Relaxed crystal structures

Tl2Cu2SnTe4 (Ibam), no spin, relaxed in r2SCAN+rVV10:
{"group": "Ibam", "cell": {"a": 5.347, "b": 13.145, "c": 15.162}, "sites": [["Tl", "8j", 0.2657, 0.1041, 0], ["Cu", "8g", 0, 0.246, 0.25], ["Sn", "4b", 0.5, 0, 0.25], ["Te", "16k", 0.2547, 0.3654, 0.139]]}

Tl2Cu2SnSe4 (Ccce), no spin, relaxed in r2SCAN+rVV10:
{"group": "Ccce", "origin": 1, "cell": {"a": 13.98, "b": 5.431, "c": 11.764}, "sites": [["Tl", "8h", 0.25, 0.25, 0.3814], ["Cu", "8g", 0, 0, 0.2648], ["Sn", "4a", 0, 0, 0], ["Se", "16i", 0.1104, 0.2458, 0.1301]]}

Ag2CdSnSe4 (Pmn21), no spin, relaxed in r2SCAN+rVV10:
{"group": "Pmn2_1", "cell": {"a": 8.367, "b": 7.454, "c": 7.053}, "sites": [["Ag", "4b", 0.255, 0.3202, 0], ["Cd", "2a", 0, 0.8469, -0.026], ["Sn", "2a", 0, 0.1691, 0.4808], ["Se", "2a", 0, 0.8511, 0.3526], ["Se", "2a", 0, 0.1761, 0.8423], ["Se", "4b", 0.2451, 0.3437, 0.368]]}
